Relaxed structures: amorphous Si26Se74

A learned potential made each cell by melting and quenching, and DFT then relaxed it at 0 K.

A cell of the glass, with its volume free (74 Se and 26 Si atoms), relaxed in r2SCAN+rVV10:
100
Lattice="14.6943 0 0 0 14.6943 0 0 0 14.6943" pbc="T T T"
Si 0.243 11.425 0.104
Si 1.201 4.455 0.18
Se 5.063 0.663 0.744
Se 6.396 2.713 0.835
Se 12.866 12.018 0.821
Se 5.734 10.24 0.983
Se 11.946 8.307 1.07
Se 11.673 4.21 1.462
Se 0.755 9.752 1.585
Se 8.963 1.232 1.887
Si 13.207 10.036 1.89
Se 5.052 4.107 2.152
Se 9.215 10.523 2.343
Se 1.337 4.108 2.418
Se 7.15 7.308 2.361
Se 10.635 14.26 2.515
Si 7.175 9.558 2.647
Si 10.794 8.95 2.93
Se 2.635 6.01 3.057
Se 3.156 12.43 3.105
Se 6.604 13.486 3.085
Se 8.41 4.243 3.847
Se 12.431 10.121 4.031
Se 3.83 1.183 4.245
Si 6.165 4.001 4.172
Si 8.303 6.514 4.161
Si 4.646 13.751 4.242
Se 10.466 7.194 4.341
Se 1.228 12.452 4.449
Se 6.298 9.991 4.698
Si 10.216 13.976 4.727
Si 6.925 12.187 4.924
Se 13.482 4.661 4.98
Se 5.788 2.026 5.295
Se 1.977 6.29 5.277
Se 11.255 2.511 5.353
Se 5.378 5.809 5.417
Se 12.325 13.487 5.538
Se 9.333 1.127 5.685
Se 1.281 10.456 5.683
Se 9.058 12.243 5.729
Se 0.117 1.25 5.819
Se 2.442 4.106 6.067
Se 7.38 6.769 6.225
Si 0.237 3.449 6.282
Se 5.28 13.014 6.314
Si 12.582 0.927 6.353
Si 12.991 5.447 7.074
Se 13.693 7.605 7.244
Se 10.286 9.377 7.189
Se 10.821 5.62 7.692
Se 1.689 13.376 7.696
Si 2.003 11.121 7.78
Si 11.597 7.751 8.126
Se 7.367 0.684 8.245
Se 7.785 3.04 8.22
Se 3.938 1.644 8.334
Se 4.048 10.223 8.337
Se 14.177 3.989 8.377
Se 12.064 0.333 8.491
Se 2.434 6.783 8.681
Se 4.724 6.327 9.153
Se 0.699 10.04 9.322
Si 9.811 9.603 9.403
Si 2.656 8.888 9.58
Se 5.565 0.455 9.657
Se 2.171 1.579 9.86
Se 11.735 2.256 9.861
Se 7.764 8.69 9.879
Si 1.704 14.035 9.873
Se 11.541 8.384 10.307
Si 8.327 3.171 10.405
Se 9.555 11.64 10.367
Se 8.929 5.342 10.734
Se 9.816 1.552 11.06
Se 14.492 13.971 11.119
Se 3.114 12.798 11.171
Si 4.255 6.552 11.39
Si 8.036 10.285 11.469
Se 2.946 4.713 11.786
Se 3.215 8.573 11.773
Se 6.572 3.029 11.888
Se 6.067 11.199 12.105
Si 1.192 12.662 12.378
Si 7.474 5.034 12.485
Se 11.657 4.356 12.648
Se 0.264 10.604 12.677
Se 6.04 6.802 12.8
Se 8.897 9.627 13.494
Se 6.171 14.287 13.737
Se 3.332 4.537 14.113
Si 7.197 11.024 14.099
Se 9.668 1.538 14.339
Se 14.646 2.641 14.308
Se 14.522 6.165 14.286
Si 10.29 3.764 14.398
Si 13.117 4.36 14.372
Se 8.502 5.195 14.545
Se 8.078 13.079 14.553
Se 1.59 13.249 14.556

A cell of the glass, with its volume free (74 Se and 26 Si atoms), relaxed in r2SCAN+rVV10:
100
Lattice="14.5252 0 0 0 14.5252 0 0 0 14.5252" pbc="T T T"
Si 0.811 7.313 0.103
Si 5.361 12.213 0.209
Si 8.333 4.818 0.498
Se 10.421 9.758 0.568
Si 13.433 1.905 0.764
Se 12.85 14.195 0.821
Se 0.506 9.32 1.125
Se 8.498 12.841 1.088
Se 1.151 2.072 1.205
Se 6.145 1.398 1.424
Si 6.576 6.085 1.363
Si 9.702 7.788 1.473
Se 1.976 6.195 1.726
Si 3.448 11.139 2.144
Se 7.533 7.976 2.207
Se 9.12 3.64 2.293
Se 5.242 12.51 2.48
Se 12.628 3.055 2.552
Si 1.763 8.243 2.71
Si 7.006 2.977 2.817
Si 10.804 10.019 2.813
Se 1.439 12.058 2.772
Se 5.576 4.785 2.98
Se 10.123 0.041 3.199
Se 3.806 9.155 3.2
Si 0.216 2.502 3.264
Se 11.061 7.808 3.345
Se 12.442 11.537 3.272
Se 9.068 10.983 3.994
Si 10.669 12.59 4.283
Se 1.262 4.156 4.43
Se 0.264 0.583 4.534
Se 0.514 7.937 4.594
Se 7.01 1.835 4.818
Si 9.158 1.07 5.031
Se 1.75 11.789 5.098
Se 10.744 2.649 5.42
Se 6.897 8.935 5.579
Si 0.787 9.827 5.832
Se 3.598 1.79 5.869
Se 5.154 7.426 6.021
Se 8.555 5.537 6.212
Si 1.681 2.98 6.357
Se 11.148 13.139 6.433
Se 14.452 1.538 6.684
Se 13.202 10.008 6.7
Se 8.954 14.028 6.706
Si 10.039 4.046 7.072
Se 6.749 10.679 7.145
Se 12.056 5.027 7.537
Se 2.351 9.761 7.516
Se 5.562 4.064 7.653
Se 1.848 4.724 7.837
Se 3.336 13.226 7.792
Si 4.067 0.849 7.891
Si 5.875 6.319 7.903
Se 6.367 0.862 8.294
Se 8.101 6.705 8.262
Se 8.823 10.631 8.29
Si 13.904 10.407 8.826
Si 3.706 3.991 9.014
Se 9.519 3.063 9.068
Se 1.07 8.951 9.335
Se 14.465 12.572 9.267
Se 6.481 13.201 9.283
Se 4.343 7.142 9.369
Si 11.618 3.899 9.465
Se 3.174 1.875 9.716
Se 13.065 2.16 9.815
Se 4.264 12.846 9.932
Se 12.152 10.103 10.254
Se 13.389 6.63 10.35
Se 8.402 10.562 10.602
Se 4.209 5.253 10.864
Si 13.115 12.007 11.031
Se 11.482 5.451 11.133
Se 7.385 7.083 11.468
Se 9.188 8.535 11.52
Se 11.678 13.623 11.711
Si 13.928 2.479 11.907
Se 1.097 3.989 11.946
Si 0.097 6.016 12.175
Se 8.17 14.218 12.199
Se 5.958 0.772 12.319
Se 0.591 0.578 12.37
Se 1.81 7.484 12.58
Se 5.991 8.237 13.039
Se 14.277 11.668 12.988
Se 7.836 3.595 13.178
Si 13.427 13.768 13.194
Se 4.415 13.734 13.299
Se 12.325 2.81 13.483
Se 3.974 3.253 13.46
Si 5.932 2.52 13.959
Se 13.435 6.206 14.108
Se 9.181 0.181 14.153
Se 7.405 11.356 14.182
Se 4.948 6.62 14.344
Se 10.029 6.195 14.405
Se 3.501 10.893 14.387

A cell of the glass, with its volume free (74 Se and 26 Si atoms), relaxed in r2SCAN+rVV10:
100
Lattice="14.7466 0 0 0 14.7466 0 0 0 14.7466" pbc="T T T"
Si 2.418 11.575 0.049
Se 4.659 5.471 0.076
Se 10.328 9.159 0.139
Se 12.061 3.424 0.238
Si 14.371 12.413 0.407
Se 13.282 6.847 0.671
Si 2.797 6.568 0.791
Se 0.641 10.426 0.915
Se 8.121 5.283 1.199
Si 2.049 3.158 1.387
Se 4.21 11.784 1.442
Se 8.773 12.409 1.538
Se 1.253 5.256 1.773
Se 7.456 10.423 1.75
Se 11.424 10.072 2.012
Se 7.576 3.122 2.101
Se 10.189 5.597 2.149
Se 13.235 13.49 2.055
Se 3.691 8.182 2.193
Se 0.273 2.091 2.34
Se 3.762 2.546 2.78
Se 6.296 14.643 3.036
Se 2.192 13.931 3.444
Se 11.787 8.292 3.527
Si 8.007 13.23 3.517
Si 1.995 1.448 3.713
Si 14.735 13.423 3.777
Se 9.794 7.19 3.931
Se 0.431 7.889 3.976
Si 2.692 7.839 4.238
Se 8.332 3.489 4.279
Se 9.724 14.411 4.445
Se 0.023 11.269 4.484
Se 7.291 11.559 4.924
Se 10.93 12.427 4.947
Se 13.556 4.68 5.012
Se 5.216 0.055 5.149
Se 3.306 5.799 5.07
Se 13.683 0.085 5.214
Se 3.434 9.621 5.528
Se 6.483 3.497 5.737
Si 14.726 6.505 5.726
Se 1.941 2.13 5.919
Si 9.202 11.61 6.189
Se 6.605 1.298 6.534
Si 0.673 11.642 6.639
Si 0.665 0.393 6.668
Se 9.963 9.515 6.688
Se 10.227 4.723 6.848
Si 12.449 5.297 6.917
Se 1.882 6.076 6.938
Se 2.076 13.371 7.085
Se 7.21 6.886 7.155
Se 13.239 7.42 7.216
Se 1.788 9.726 7.231
Se 11.309 2.735 7.703
Se 13.505 11.784 7.889
Si 8.269 8.726 7.99
Se 9.073 12.993 8.005
Se 6.521 10.167 8.326
Se 14.335 0.91 8.597
Se 12.907 4.126 8.809
Se 4.532 3.362 8.864
Si 7.614 6.279 9.346
Si 7.468 12.001 9.291
Si 13.906 13.505 9.345
Se 8.034 4.045 9.61
Se 5.758 13.453 9.745
Se 9.233 7.82 9.856
Se 2.556 3.307 10.189
Si 5.918 4.199 10.48
Se 11.933 13.754 10.488
Se 5.777 6.478 10.681
Se 0.612 13.005 11.031
Se 8.266 11.663 11.414
Se 8.083 0.769 11.481
Se 2.663 5.272 11.492
Se 11.241 2.873 11.613
Si 6.956 13.524 11.705
Si 13.477 13.646 12.167
Se 14.178 4.96 12.291
Se 5.595 3.029 12.423
Se 13.408 8.63 12.414
Se 10.509 6.245 12.893
Se 3.433 10.78 12.896
Si 12.018 4.542 12.971
Se 13.949 0.884 13.197
Si 3.75 4.144 13.187
Si 11.845 1.713 13.492
Si 14.479 6.902 13.474
Se 12.68 12.103 13.642
Se 8.493 1.36 13.722
Se 1.924 7.582 13.651
Se 5.871 13.642 13.69
Si 11.871 7.813 13.901
Se 2.367 2.499 13.978
Se 10.41 0.062 14.153
Si 5.195 11.5 14.163
Se 6.882 9.955 14.282
Se 1.429 13.592 14.415

A cell of the glass, with its volume free (74 Se and 26 Si atoms), relaxed in r2SCAN+rVV10:
100
Lattice="14.7367 0 0 0 14.7367 0 0 0 14.7367" pbc="T T T"
Se 7.873 12.286 0.037
Se 0.868 2.939 0.234
Se 7.53 4.237 0.243
Se 10.616 5.959 0.309
Se 14.084 8.045 0.532
Se 3.306 5.07 0.667
Se 12.082 2.778 1.375
Si 2.869 12.537 1.783
Se 5.202 5.957 1.861
Se 11.218 10.416 1.938
Se 4.791 11.294 1.918
Se 7.383 14.734 2.544
Se 1.318 11.118 2.615
Se 14.436 12.802 3.012
Se 9.234 13.341 3.054
Se 3.042 14.449 3.065
Se 5.541 4.179 3.31
Se 11.597 8.537 3.281
Se 10.614 4.937 3.391
Se 2.53 7.584 3.538
Se 7.85 9.639 3.517
Se 8.624 6.16 3.735
Se 14.205 1.344 3.836
Si 0.983 14.37 4.047
Se 14.48 4.982 4.09
Si 9.51 8.223 4.206
Si 8.334 11.691 4.437
Se 0.624 8.586 4.584
Se 3.677 4.271 4.783
Si 6.932 14.672 4.771
Se 11.129 3.591 5.34
Si 3.496 6.476 5.328
Se 6.397 12.509 5.29
Se 5.244 1.277 5.488
Si 0.219 6.613 5.619
Se 10.201 11.852 5.742
Si 13.17 4.441 5.88
Se 8.675 0.77 5.986
Se 5.527 7.245 6.042
Se 13.229 10.293 5.997
Si 14.189 1.077 6.116
Se 1.271 14.428 6.322
Se 9.877 8.068 6.448
Se 3.228 10.273 6.412
Se 12.153 0.141 6.624
Si 11.065 9.965 6.726
Se 7.354 4.241 6.845
Si 6.965 1.987 6.853
Se 2.002 6.221 7.003
Se 13.17 6.429 7.021
Se 14.326 3.02 7.302
Si 4.878 8.996 7.361
Se 6.93 9.941 7.569
Si 13.561 10.574 8.238
Se 4.677 12.967 8.479
Si 2.531 10.189 8.585
Si 12.333 14.135 8.774
Si 6.545 3.955 8.947
Se 14.107 12.679 8.93
Se 11.502 9.937 8.986
Se 10.118 13.581 8.959
Se 6.489 1.67 9.056
Se 0.486 9.251 9.096
Se 6.504 11.709 9.146
Se 4.487 4.888 9.363
Se 3.952 8.601 9.409
Se 2.79 12.184 9.682
Se 13.11 0.843 10.373
Se 7.73 4.951 10.641
Si 9.497 13.18 11.11
Si 5.569 4.969 11.389
Se 9.161 10.907 11.439
Se 7.339 13.88 11.44
Se 2.941 2.858 11.631
Se 13.649 12.059 11.865
Se 13.08 8.433 11.962
Si 12.757 14.161 12.168
Se 5.184 3.002 12.474
Se 1.302 6.001 12.592
Se 5.187 6.889 12.558
Si 7.422 11.864 12.567
Se 12.438 3.479 12.689
Se 1.831 9.592 12.795
Se 5.435 10.782 12.784
Se 10.578 14.203 12.819
Se 1.862 1.613 13.207
Si 0.25 7.968 13.155
Se 8.972 2.806 13.736
Si 3.223 6.583 13.717
Si 12.717 9.41 14.018
Se 13.779 0.102 14.089
Se 8.405 6.263 14.246
Se 13.551 11.535 14.225
Se 2.508 13.023 14.318
Se 4.608 14.122 14.264
Si 13.493 2.35 14.366
Si 10.934 3.771 14.396
Se 2.982 8.676 14.642
Se 10.509 9.53 14.615
Si 5.61 12.093 14.681

A cell of the glass, with its volume free (74 Se and 26 Si atoms), relaxed in r2SCAN+rVV10:
100
Lattice="14.4611 0 0 0 14.4611 0 0 0 14.4611" pbc="T T T"
Se 12.671 6.51 0.001
Se 9.36 8.425 0.486
Si 6.156 2.611 0.753
Se 12.829 2.612 0.896
Se 11.863 0.498 1.034
Se 2.909 6.701 1.293
Se 0.647 2.239 1.367
Se 6.53 0.551 1.711
Se 9.758 5.245 1.773
Se 5.869 8.536 2.227
Se 6.476 3.94 2.616
Se 9.84 12.502 2.551
Se 9.878 7.481 2.685
Si 3.681 8.217 2.813
Se 2.645 10.254 2.808
Se 6.366 10.714 3.074
Si 2.285 5.658 3.239
Se 0.016 5.398 3.274
Si 7.297 1.945 3.354
Si 0.719 3.227 3.411
Se 9.617 1.87 3.456
Se 13.381 8.876 3.583
Se 2.969 3.516 3.651
Se 13.487 11.224 3.834
Si 4.355 11.09 4.083
Se 4.135 13.354 4.104
Si 9.596 14.157 4.134
Si 11.288 11.725 4.178
Se 3.214 7.074 4.747
Se 14.077 1.994 4.982
Se 11.462 6.354 5.037
Se 10.184 9.911 5.038
Se 7.511 13.661 5.018
Se 2.066 13.323 5.27
Si 12.04 8.578 5.43
Se 6.639 1.356 5.459
Se 7.689 7.615 5.488
Se 11.395 13.631 5.451
Se 7.86 5.302 5.74
Se 4.101 10.111 6.139
Si 10.002 5.407 6.539
Si 0.695 2.69 6.873
Se 10.701 3.254 6.85
Se 2.93 2.146 6.968
Se 0.507 4.956 7.007
Se 6.272 10.454 7.067
Si 2.569 14.381 7.218
Se 13.135 8.987 7.352
Se 7.002 8.376 7.695
Se 4.474 13.473 8.147
Se 0.494 13.915 8.062
Se 3.835 6.501 8.314
Se 11.2 10.267 8.288
Se 14.132 1.636 8.643
Se 10.027 6.223 8.665
Si 1.846 5.429 8.812
Si 10.581 4.024 9
Se 8.827 13.699 8.979
Se 11.066 14.428 8.974
Se 8.92 11.381 9.473
Se 3.299 9.904 9.781
Se 0.778 7.081 9.955
Se 2.577 3.699 10.096
Se 12.617 4.045 10.069
Si 2.984 7.676 10.084
Se 9.029 2.824 10.183
Si 4.315 13.67 10.425
Si 11.805 10.166 10.501
Si 10.588 1.265 10.822
Se 13.661 11.493 10.814
Se 6.531 5.149 10.899
Se 12.032 7.973 11.098
Se 2.233 13.026 11.092
Se 4.92 1.266 11.201
Se 5.931 12.255 11.174
Se 6.572 8.882 11.501
Si 4.772 10.298 11.496
Se 9.958 11.01 11.581
Se 12.414 2.312 11.7
Se 1.375 3.862 12.143
Se 3.443 6.929 12.198
Si 5.689 6.861 12.153
Se 9.797 5.556 12.434
Se 9.739 0.017 12.516
Se 1.338 1.548 12.48
Si 7.654 4.874 12.88
Si 14.037 10.892 13.003
Si 3.565 1.314 13.075
Si 12.89 8.342 13.182
Se 0.645 8.88 13.165
Si 2.699 12.428 13.248
Se 11.917 14.007 13.351
Se 3.749 10.414 13.557
Se 7.886 2.769 13.731
Se 12.04 10.337 14.001
Se 6.431 6.244 14.223
Se 0.633 12.483 14.246
Se 4.121 3.158 14.308
Si 10.371 6.451 14.421
Se 3.857 13.969 14.447

A cell of the glass, with its volume free (74 Se and 26 Si atoms), relaxed in r2SCAN+rVV10:
100
Lattice="14.7037 0 0 0 14.7037 0 0 0 14.7037" pbc="T T T"
Si 13.238 0.43 0.235
Si 10.271 2.042 0.396
Se 10.94 4.268 0.42
Se 5.475 14.531 0.455
Se 7.464 5.521 0.567
Se 9.275 13.814 0.621
Se 14.205 2.417 0.837
Se 5.013 10.463 0.943
Se 13.727 11.695 0.855
Se 10.081 10.392 1.021
Se 3.891 3.357 1.182
Se 2.544 12.921 1.288
Si 11.888 9.018 1.359
Si 3.503 5.615 1.502
Se 1.27 6.153 1.696
Si 9.019 8.537 1.849
Si 12.379 3.296 1.879
Se 12.736 13.655 1.921
Se 10.84 7.319 2.481
Se 8.127 13.01 2.548
Se 10.96 1.597 2.555
Se 13.481 10.121 2.588
Si 4.007 11.76 2.581
Si 6.316 14.365 2.566
Se 4.348 2.389 3.3
Se 6.623 1.763 3.443
Se 7.352 8.714 3.393
Se 12.98 4.813 3.459
Se 4.232 6.358 3.546
Se 2.916 10.176 3.841
Si 1.964 6.137 3.864
Se 5.088 13.123 4.045
Se 14.13 1.405 4.301
Se 1.054 12.995 4.847
Si 14.289 3.603 4.914
Se 1.814 4.074 4.853
Se 0.88 7.747 5.128
Si 8.395 8.822 5.449
Se 8.977 11.02 5.602
Si 0.735 0.343 5.824
Se 10.024 7.259 5.766
Se 3.657 10.581 6.027
Se 2.829 1.247 6.126
Se 11.19 3.611 6.189
Si 2.329 12.362 6.614
Se 13.364 4.294 6.892
Se 7.576 4.386 6.899
Se 6.841 8.05 6.962
Si 8.472 6.459 7.235
Se 0.88 6.662 7.192
Se 12.37 11.422 7.278
Se 3.496 14.152 7.503
Se 14.074 0.235 7.624
Si 10.109 11.21 7.613
Se 3.183 6.998 7.865
Se 12.984 9.22 7.853
Se 10.534 2.412 8.096
Se 1.231 11.573 8.449
Se 1.338 3.563 8.73
Si 8.93 3.933 8.696
Se 9.393 13.063 8.782
Se 9.564 9.581 9.101
Si 0.398 13.583 9.148
Se 9.552 6.066 9.219
Se 4.82 3.522 9.364
Se 6.292 11.378 10.098
Si 8.576 11.387 10.114
Si 2.889 4.428 10.158
Se 2.918 6.73 10.158
Se 12.876 9.02 10.18
Se 13.553 5.511 10.38
Se 1.795 0.089 10.501
Se 8.127 2.835 10.522
Se 13.34 13.208 10.573
Si 0.174 3.706 10.697
Se 0.388 9.07 10.926
Si 6.263 4.06 11.038
Se 13.35 2.119 11.234
Si 14.523 0.183 11.607
Se 6.628 6.252 11.613
Se 7.103 14.446 11.998
Se 1.936 3.834 12.167
Si 6.156 12.34 12.175
Se 0.51 11.001 12.35
Se 9.372 11.429 12.264
Se 12.263 5.208 12.432
Se 3.88 12.392 12.414
Se 11.45 7.31 12.893
Se 5.359 3.309 12.991
Se 11.397 0.726 13.577
Si 5.868 5.453 13.63
Se 7.408 11.057 13.582
Se 0.288 14.262 13.753
Se 1.756 9.827 14.02
Si 7.517 0.149 14.214
Se 8.173 2.351 14.338
Se 4.046 6.688 14.254
Se 13.113 8.354 14.263
Si 3.34 11.427 14.42
Se 7.992 7.775 14.662
